Computed properties of Cs4Pb2Cl4I3Br (Amm2)

This crystal was modelled from Cs2PbCl2Br2 (I4/mmm; itself a constructed crystal) by replacing 75% of the Br by I in an ordered pattern.

How was it computed?
HSE06: hybrid DFT (VASP), gave the structure
r2SCAN: meta-GGA DFT (VASP), relaxed for itself
PET-MAD-S 1.6: machine-learned potential, relaxed for itself

Computing times, on virtual CPUs of a shared Intel Xeon server
Method | k-points | One run
HSE06 (VASP) | 2×2×2 | 5.4 min on 8 CPUs
r2SCAN (VASP) | 3×3×3 | 4.8 min on 2 CPUs
LAK (VASP) | 3×3×3 | 10 min on 1 CPU
DD-r2SCANH (VASP) | 2×2×2 | 3 min on 12 CPUs
PET-MAD-S 1.6 | n/a | under 1 s on 1 CPU
One run is the wall time to compute the 14-atom cell from scratch, at fixed geometry with those k-points, plus any analysis of its bands, orbitals and charges, which differs between methods. One run of DD-r2SCANH (VASP) leaves out the run for its permittivity. Semilocal runs correct the energies, forces and stresses of HSE06 (VASP) for a coarse k-mesh, and a single run's time leaves them out.

Spin-orbit coupling is left out of the properties listed below, though the crystal holds I and Pb. The formation energy's elemental references include the Br2 molecule and the I2 molecule. The HSE06 k-mesh is coarse, which can put its gap about 0.05 eV off.

Where are the atoms?
The crystal is orthorhombic (Amm2). Its primitive cell in extended XYZ format, in Å:
14
Lattice="-5.7121 5.7121 0 -5.713 -5.713 0 2.8565 2.8565 9.5684" pbc="T T T"
Cl -2.852 5.711 9.532
Cl -2.86 0.001 9.532
Cl -0.001 2.86 9.532
Cl -5.711 2.852 9.532
I 0 0 3.183
I -5.713 0 3.202
I -2.856 2.856 6.342
Br -2.856 -2.856 6.51
Cs 0 0 7.051
Cs -5.713 0 7.051
Cs -2.856 2.856 2.472
Cs -2.856 -2.856 2.715
Pb -2.856 -2.856 9.485
Pb -2.856 2.856 9.543

What does the calculation predict?
Property | HSE06 | r2SCAN | PET-MAD-S 1.6
Band gap (eV) | 3.27 | 2.87 | n/a
Formation energy (eV/atom) | −1.600 | −1.755 | −1.775
Volume per atom (Å³) | 44.61 | 43.77 | 43.62
Harmonic-mean electron mass (m_e) | n/a | 0.338 | n/a

In HSE06 the gap is direct in this ordered cell; the valence edge is mainly Cl p, Pb s and I p; the conduction edge is mainly Pb p. The hybrid DD-r2SCANH in the program VASP disagrees on the band gap, giving 4.36 eV.

What is known of its stability?
At 0 K, PET-MAD-S 1.6 finds a vibration that is very soft or unstable.